Relaxed structures from a DFT study of the aqueous equilibrium [Cu(NH3)5]²⁺ + NH3 ⇌ [Cu(NH3)6]²⁺

They can include metastable forms and fragments. Learned potentials proposed many of the starting structures.

A dissolved species (1 Cu, 18 H and 6 N atoms, charge +2, doublet), relaxed in B3LYP-D4 in a continuum of water:
25
pbc="F F F"
Cu 0.004 0 -0.004
N 0.962 1.332 -1.28
H 1.935 1.484 -1.005
H 0.514 2.251 -1.298
H 0.973 0.986 -2.243
N 1.752 -1.121 0.089
H 2.225 -1.156 -0.817
H 1.583 -2.089 0.371
H 2.416 -0.725 0.759
N 0.691 1.416 1.917
H -0.06 1.523 2.603
H 0.96 2.361 1.635
H 1.49 1.028 2.423
N -0.889 -1.285 1.364
H -1.222 -2.141 0.914
H -0.234 -1.567 2.097
H -1.692 -0.862 1.834
N -1.762 1.079 -0.201
H -2.588 0.526 0.039
H -1.896 1.41 -1.159
H -1.767 1.903 0.406
N -0.756 -1.42 -1.889
H -1.747 -1.663 -1.809
H -0.645 -0.964 -2.798
H -0.247 -2.305 -1.947

A dissolved species (1 Cu, 18 H and 6 N atoms, charge +2, doublet), relaxed in B3LYP-D4 in a continuum of water:
25
pbc="F F F"
Cu 0.005 0 -0.002
N 0.017 -1.124 -1.75
H 0.089 -2.124 -1.55
H 0.815 -0.879 -2.342
H -0.825 -0.998 -2.317
N -1.512 1.226 -0.723
H -1.763 1.037 -1.696
H -1.244 2.212 -0.675
H -2.366 1.12 -0.17
N -1.712 -1.557 0.888
H -2.248 -1.167 1.666
H -2.393 -1.81 0.168
H -1.312 -2.435 1.225
N 1.524 -1.184 0.783
H 1.243 -1.592 1.678
H 2.367 -0.632 0.957
H 1.796 -1.961 0.177
N 0.017 1.086 1.773
H 0.969 1.272 2.098
H -0.458 0.573 2.519
H -0.448 1.993 1.691
N 1.666 1.55 -0.983
H 1.817 2.373 -0.396
H 2.584 1.121 -1.12
H 1.373 1.899 -1.898

A dissolved species with 12 outer waters (1 Cu, 42 H, 6 N and 12 O atoms, charge +2, doublet), relaxed in B3LYP-D4 in a continuum of water:
61
pbc="F F F"
Cu -0.077 -0.891 -1.652
N 0.008 -2.401 -3.085
H 0.599 -3.185 -2.798
H 0.389 -2.046 -3.965
H -0.914 -2.789 -3.293
N -1.913 -0.274 -2.382
H -2.384 -0.986 -2.942
H -1.819 0.565 -2.964
H -2.535 -0.03 -1.604
N -1.258 -2.439 -0.116
H -0.59 -2.924 0.486
H -1.901 -1.941 0.502
H -1.807 -3.156 -0.592
N 1.788 -1.454 -0.929
H 1.708 -2.035 -0.086
H 2.35 -0.639 -0.679
H 2.329 -1.983 -1.615
N -0.141 0.622 -0.253
H 0.781 1.019 -0.067
H -0.51 0.288 0.638
H -0.736 1.399 -0.545
N 1.157 0.687 -3.205
H 1.317 1.572 -2.721
H 2.077 0.339 -3.483
H 0.659 0.915 -4.068
O 2.091 2.647 0.494
H 1.297 3.232 0.466
H 2.854 3.24 0.552
O -2.265 3.087 -1.054
H -2.741 2.298 -0.699
H -2.052 2.879 -1.99
O -3.445 0.829 0.021
H -4.405 0.868 0.145
H -3.061 0.746 0.935
O 3.64 -1.234 2.181
H 2.93 -1.899 1.991
H 4.117 -1.132 1.344
O 1.488 -2.878 1.747
H 1.496 -3.719 2.257
H 0.844 -2.286 2.2
O 1.892 0.881 2.646
H 1.965 1.505 1.887
H 2.591 0.202 2.488
O -0.12 -0.942 2.913
H 0.559 -0.223 2.81
H -0.158 -1.111 3.867
O -0.292 4.019 0.52
H -1.008 3.693 -0.092
H -0.34 4.986 0.499
O -2.364 0.679 2.493
H -1.681 -0.019 2.606
H -1.852 1.507 2.66
O -0.665 2.818 2.977
H 0.157 2.323 3.125
H -0.524 3.281 2.117
O 1.521 -5.26 3.186
H 2.391 -5.461 3.566
H 1.309 -6.037 2.644
O -1.656 2.507 -3.725
H -0.794 2.843 -4.017
H -2.295 2.9 -4.341
